Relaxed surfaces of MnZn3S4 (I-42m)

Miller indices refer to the conventional cell with roughly a = 5.4 Å, c = 10.9 Å. A slab's termination, or an adsorbate's site, needn't be the most stable one. Unless it was free, the lattice is the bulk crystal's, which may come from another functional.

A (110) slab (6 Mn, 24 S and 18 Zn atoms), relaxed in r2SCAN with the first 16 atoms held:
48
Lattice="6.66 0 0 2.2304 12.5618 0 0 0 23.9422" pbc="T T F"
Zn 3.33 0 11.031
S 5.53 0.8 10.987
Zn 5.553 3.14 11.031
Zn 1.115 6.281 11.031
S 3.315 7.081 10.987
Zn 3.338 9.421 11.031
S 1.092 3.94 11.075
S 5.538 10.221 11.075
Mn 0 0 12.955
S 2.267 0.806 12.955
Zn 2.223 3.14 12.955
S 4.439 3.875 12.955
Mn 4.445 6.281 12.955
S 6.712 7.087 12.955
Zn 6.668 9.421 12.955
S 2.224 10.156 12.955
S 1.125 3.918 7.021
S 5.571 10.199 7.021
S 5.584 0.763 7.104
S 3.369 7.044 7.104
Zn 5.848 2.944 7.629
Zn 1.4 6.07 7.628
Zn 3.633 9.225 7.629
Zn 5.845 12.351 7.628
Zn 6.633 0.02 9.03
Mn 2.185 3.169 9.031
Zn 4.419 6.301 9.03
Mn 6.63 9.45 9.031
S 2.194 0.762 9.128
S 4.457 3.96 9.128
S 6.639 7.043 9.128
S 2.243 10.241 9.128
S 1.072 3.953 14.822
S 5.517 10.234 14.822
Zn 3.305 0.017 14.939
S 5.519 0.806 14.92
Zn 5.527 3.156 14.939
Zn 7.751 6.298 14.939
S 3.305 7.087 14.92
Zn 3.312 9.437 14.939
Mn 2.476 2.957 16.444
Zn 4.748 6.064 16.357
Mn 6.921 9.238 16.444
Zn 2.533 12.345 16.357
S 2.284 0.682 16.905
S 4.558 3.897 16.905
S 6.729 6.963 16.905
S 2.343 10.178 16.905

A (102) slab (12 Mn, 48 S and 36 Zn atoms), relaxed in r2SCAN:
96
Lattice="10.882 0 0 5.441 15.3828 0 0 0 23.974" pbc="T T F"
S 4.008 7.678 7.013
S 9.449 7.678 7.013
S 4.135 11.478 7.05
S 9.576 11.478 7.05
S 4.103 0.075 7.073
S 9.544 0.075 7.073
S 4.093 3.867 7.094
S 9.534 3.867 7.094
Mn 8.433 13.457 7.54
Mn 13.874 13.457 7.54
Zn 3.018 5.762 7.645
Zn 8.459 5.762 7.645
Zn 8.467 9.606 7.632
Zn 13.908 9.606 7.632
Zn 3.023 1.966 7.652
Zn 8.464 1.966 7.652
Zn 5.355 0.004 9.012
Zn 10.796 0.004 9.012
Zn 5.375 3.855 9.019
Zn 10.816 3.855 9.019
Mn 5.355 7.695 8.983
Mn 10.796 7.695 8.983
Zn 5.354 11.55 9.013
Zn 10.795 11.55 9.013
S 1.26 1.926 9.104
S 6.702 1.926 9.104
S 6.744 9.657 9.132
S 12.185 9.657 9.132
S 6.691 13.471 9.149
S 12.132 13.471 9.149
S 6.753 5.741 9.15
S 12.194 5.741 9.15
S 9.417 11.542 10.949
S 14.858 11.542 10.949
S 4.047 3.893 10.998
S 9.488 3.893 10.998
S 3.994 7.704 11.013
S 9.435 7.704 11.013
S 9.489 15.353 10.995
S 14.93 15.353 10.995
Mn 2.649 1.931 11.082
Mn 8.09 1.931 11.082
Zn 2.653 5.779 11.089
Zn 8.094 5.779 11.089
Zn 8.084 9.618 11.067
Zn 13.525 9.618 11.067
Zn 8.084 13.472 11.056
Zn 13.525 13.472 11.056
Zn 5.363 0.006 12.917
Zn 10.804 0.006 12.917
Zn 5.364 3.86 12.908
Zn 10.805 3.86 12.908
Zn 5.374 7.699 12.886
Zn 10.815 7.699 12.886
Mn 5.37 11.548 12.892
Mn 10.811 11.548 12.892
S 1.256 1.936 13.025
S 6.697 1.936 13.025
S 6.715 5.774 12.962
S 12.156 5.774 12.962
S 6.767 9.585 12.976
S 12.208 9.585 12.976
S 6.769 13.509 12.978
S 12.21 13.509 12.978
S 3.97 0.006 14.823
S 9.411 0.006 14.823
S 4.024 3.822 14.843
S 9.465 3.822 14.843
S 4.032 7.736 14.824
S 9.473 7.736 14.824
S 9.422 11.551 14.87
S 14.863 11.551 14.87
Zn 2.635 1.928 14.961
Zn 8.076 1.928 14.961
Mn 2.633 5.783 14.993
Mn 8.074 5.783 14.993
Zn 8.095 9.623 14.956
Zn 13.536 9.623 14.956
Zn 8.075 13.473 14.961
Zn 13.516 13.473 14.961
Zn 5.746 3.873 16.342
Zn 11.187 3.873 16.342
Zn 5.738 7.716 16.329
Zn 11.179 7.716 16.329
Zn 5.743 11.513 16.321
Zn 11.184 11.513 16.321
Mn 0.274 0.025 16.428
Mn 5.715 0.025 16.428
S 1.416 2.002 16.925
S 6.857 2.002 16.925
S 6.813 9.612 16.88
S 12.254 9.612 16.88
S 6.822 13.405 16.898
S 12.263 13.405 16.898
S 6.728 5.8 16.963
S 12.169 5.8 16.963
